Relaxed crystal structures

BaLaPd2Sb2 (P-3m1), relaxed in r2SCAN+rVV10:
{"group": "P-3m1", "cell": {"a": 4.591, "c": 9.035}, "sites": [["Ba", "1a", 0, 0, 0], ["La", "1b", 0, 0, 0.5], ["Pd", "2d", "1/3", "2/3", 0.2753], ["Sb", "2d", "1/3", "2/3", 0.733]]}

Mg4Pd5Sb4 (R3m), relaxed in r2SCAN+rVV10:
{"group": "R3m", "cell": {"a": 4.477, "c": 43.694}, "sites": [["Mg", "3a", 0, 0, 0], ["Mg", "3a", 0, 0, 0.2437], ["Mg", "3a", 0, 0, 0.4958], ["Mg", "3a", 0, 0, 0.7467], ["Pd", "3a", 0, 0, 0.0602], ["Pd", "3a", 0, 0, 0.3102], ["Pd", "3a", 0, 0, 0.5594], ["Pd", "3a", 0, 0, 0.8085], ["Pd", "3a", 0, 0, 0.9344], ["Sb", "3a", 0, 0, 0.1221], ["Sb", "3a", 0, 0, 0.3727], ["Sb", "3a", 0, 0, 0.6233], ["Sb", "3a", 0, 0, 0.87]]}

Sr2Pd3Sb3 (Immm), relaxed in r2SCAN+rVV10:
{"group": "Immm", "cell": {"a": 4.497, "b": 4.615, "c": 37.927}, "sites": [["Sr", "4i", 0, 0, 0.1767], ["Sr", "4j", 0.5, 0, 0.4305], ["Pd", "2a", 0, 0, 0], ["Pd", "2c", 0.5, 0.5, 0], ["Pd", "4j", 0.5, 0, 0.1088], ["Pd", "4j", 0.5, 0, 0.2484], ["Sb", "4i", 0, 0, 0.2857], ["Sb", "4i", 0, 0, 0.3614], ["Sb", "4j", 0.5, 0, 0.0402]]}

Mg4Pd5Sb4 (P-43m), relaxed in r2SCAN+rVV10:
{"group": "P-43m", "cell": {"a": 6.325}, "sites": [["Mg", "4e", 0.2458, 0.2458, 0.2458], ["Sb", "4e", 0.7548, 0.7548, 0.7548], ["Pd", "1a", 0, 0, 0], ["Pd", "3c", 0, 0.5, 0.5], ["Pd", "1b", 0.5, 0.5, 0.5]]}
